Relaxed structures from a DFT study of Ga on Zn's site at the intrinsic stacking fault on (111) in ZnTe (F-43m)

They can include metastable forms and reference structures, such as a clean host or a free molecule. Learned potentials proposed many of the starting structures, and made any amorphous part.

A guest at one site (GaTe96Zn95, charge +1), relaxed in r2SCAN:
192
Lattice="12.9704 -7.4884 0 0 14.9769 0 0 0 28.2747" pbc="T T T"
Zn 10.824 -3.702 0.009
Zn 4.352 -0.033 0.009
Zn 10.765 3.737 0.009
Zn 2.147 3.787 0.009
Zn 8.618 7.455 0.009
Zn 2.206 11.225 0.009
Te 6.484 -3.743 2.634
Te 10.8 -3.738 2.639
Te 0 0 2.636
Te 4.333 0.005 2.64
Te 8.647 0 2.631
Te 6.486 3.745 2.634
Te 10.808 3.734 2.64
Te 2.171 3.751 2.639
Te 0 7.488 2.634
Te 4.323 7.489 2.631
Te 8.637 7.493 2.639
Te 2.163 11.223 2.64
Zn 8.638 -4.987 3.533
Zn 2.204 -1.272 3.523
Zn 6.496 -1.252 3.53
Zn 10.807 -1.236 3.53
Zn 0 2.546 3.523
Zn 4.333 2.502 3.533
Zn 8.637 2.489 3.53
Zn 6.474 6.236 3.53
Zn 10.766 6.216 3.523
Zn 2.163 6.253 3.53
Zn 0 9.974 3.533
Zn 4.333 9.978 3.53
Te 8.644 -4.99 6.168
Te 2.156 -1.244 6.156
Te 6.485 -1.246 6.166
Te 10.808 -1.249 6.166
Te 0 2.489 6.156
Te 4.326 2.498 6.168
Te 8.648 2.496 6.166
Te 2.163 6.24 6.166
Te 6.486 6.242 6.166
Te 10.815 6.244 6.156
Te 0 9.982 6.168
Te 4.322 9.984 6.166
Zn 4.324 -2.496 7.047
Zn 0 4.993 7.047
Zn 8.647 4.993 7.047
Zn 10.804 -6.237 7.051
Zn 8.646 -2.494 7.055
Zn 6.487 1.249 7.055
Zn 10.808 1.246 7.055
Zn 2.167 1.251 7.052
Zn 4.325 4.995 7.055
Zn 2.163 8.735 7.055
Zn 6.483 8.737 7.055
Zn 0 12.476 7.052
Te 10.809 -6.24 9.69
Te 4.321 -2.494 9.688
Te 8.646 -2.495 9.694
Te 2.161 1.248 9.69
Te 6.486 1.249 9.694
Te 10.809 1.248 9.694
Te 0 4.989 9.688
Te 4.324 4.993 9.694
Te 8.65 4.994 9.688
Te 2.162 8.736 9.694
Te 6.485 8.737 9.694
Te 0 12.482 9.69
Zn 6.483 -3.742 10.579
Zn 10.809 -3.744 10.58
Zn 0 0 10.58
Zn 4.324 0.001 10.58
Zn 8.647 0 10.583
Zn 2.162 3.745 10.58
Zn 6.488 3.746 10.579
Zn 10.809 3.744 10.58
Zn 0 7.486 10.579
Zn 4.324 7.489 10.583
Zn 8.647 7.489 10.58
Zn 2.162 11.233 10.581
Te 6.484 -3.743 13.232
Te 10.809 -3.744 13.233
Te 0 0.001 13.233
Te 4.323 0 13.233
Te 8.647 0.001 13.235
Te 2.161 3.745 13.233
Te 6.486 3.745 13.232
Te 10.808 3.745 13.233
Te 0 7.488 13.232
Te 4.323 7.489 13.235
Te 8.647 7.489 13.233
Te 2.162 11.234 13.233
Zn 10.808 -6.24 14.122
Zn 4.323 -2.496 14.125
Zn 8.646 -2.496 14.122
Zn 2.162 1.249 14.122
Zn 6.485 1.249 14.122
Zn 10.809 1.248 14.122
Zn 0 4.993 14.124
Zn 4.324 4.992 14.122
Zn 8.647 4.993 14.124
Zn 2.161 8.737 14.122
Zn 6.485 8.738 14.122
Zn 0 12.481 14.123
Te 10.808 -6.239 16.779
Te 4.324 -2.496 16.781
Te 8.647 -2.496 16.778
Te 2.162 1.249 16.779
Te 6.485 1.249 16.778
Te 10.809 1.249 16.778
Te 0 4.994 16.781
Te 4.324 4.993 16.778
Te 8.646 4.992 16.781
Te 2.161 8.737 16.778
Te 6.485 8.738 16.778
Te 0 12.481 16.779
Zn 6.487 -3.745 17.661
Zn 10.808 -3.743 17.658
Zn 0 0.001 17.656
Zn 4.324 0.001 17.658
Zn 8.647 0.001 17.657
Zn 2.162 3.746 17.658
Zn 6.483 3.744 17.661
Zn 10.809 3.744 17.658
Zn 0 7.492 17.661
Zn 4.324 7.489 17.657
Zn 8.646 7.489 17.658
Zn 2.162 11.233 17.658
Te 6.489 -3.746 20.313
Te 10.807 -3.741 20.31
Te 0 0.001 20.308
Te 4.326 0 20.31
Te 8.647 0.001 20.308
Te 2.163 3.747 20.31
Te 6.481 3.743 20.313
Te 10.807 3.743 20.31
Te 0 7.494 20.313
Te 4.323 7.489 20.308
Te 8.644 7.489 20.31
Te 2.163 11.231 20.31
Zn 8.651 -4.994 21.188
Zn 2.163 -1.248 21.171
Zn 6.488 -1.249 21.183
Zn 10.809 -1.244 21.183
Zn 0 2.499 21.17
Zn 4.319 2.494 21.188
Zn 8.644 2.495 21.183
Zn 2.161 6.245 21.183
Zn 6.482 6.239 21.183
Zn 10.807 6.24 21.171
Zn 0 9.99 21.188
Zn 4.327 9.984 21.183
Te 2.172 -1.253 23.832
Te 6.491 -1.251 23.839
Te 10.808 -1.241 23.838
Te 0 2.508 23.832
Te 8.641 2.493 23.839
Te 2.162 6.248 23.839
Te 6.48 6.238 23.839
Te 10.799 6.235 23.832
Te 4.329 9.982 23.839
Te 8.652 -4.995 23.85
Te 4.318 2.494 23.85
Te 0 9.991 23.85
Zn 10.823 -6.248 24.676
Zn 4.337 -2.503 24.712
Zn 8.654 -2.493 24.719
Zn 2.148 1.241 24.676
Zn 6.484 1.242 24.719
Zn 10.803 1.253 24.719
Zn 0 5.008 24.711
Zn 4.317 4.995 24.719
Zn 8.634 4.985 24.712
Zn 2.167 8.742 24.719
Zn 6.487 8.73 24.719
Zn 0 12.498 24.676
Te 10.806 -6.238 27.373
Te 4.337 -2.503 27.366
Te 8.654 -2.501 27.372
Te 6.477 1.245 27.372
Te 2.165 1.251 27.373
Te 10.809 1.257 27.372
Te 0 5.008 27.366
Te 4.316 4.988 27.372
Te 8.634 4.985 27.366
Te 2.161 8.746 27.372
Te 6.493 8.733 27.372
Te 0 12.477 27.373
Zn 6.498 -3.751 28.269
Ga 0 0 28.261
Zn 8.647 0 28.265
Zn 6.472 3.737 28.269
Zn 0 7.504 28.269
Zn 4.324 7.489 28.265
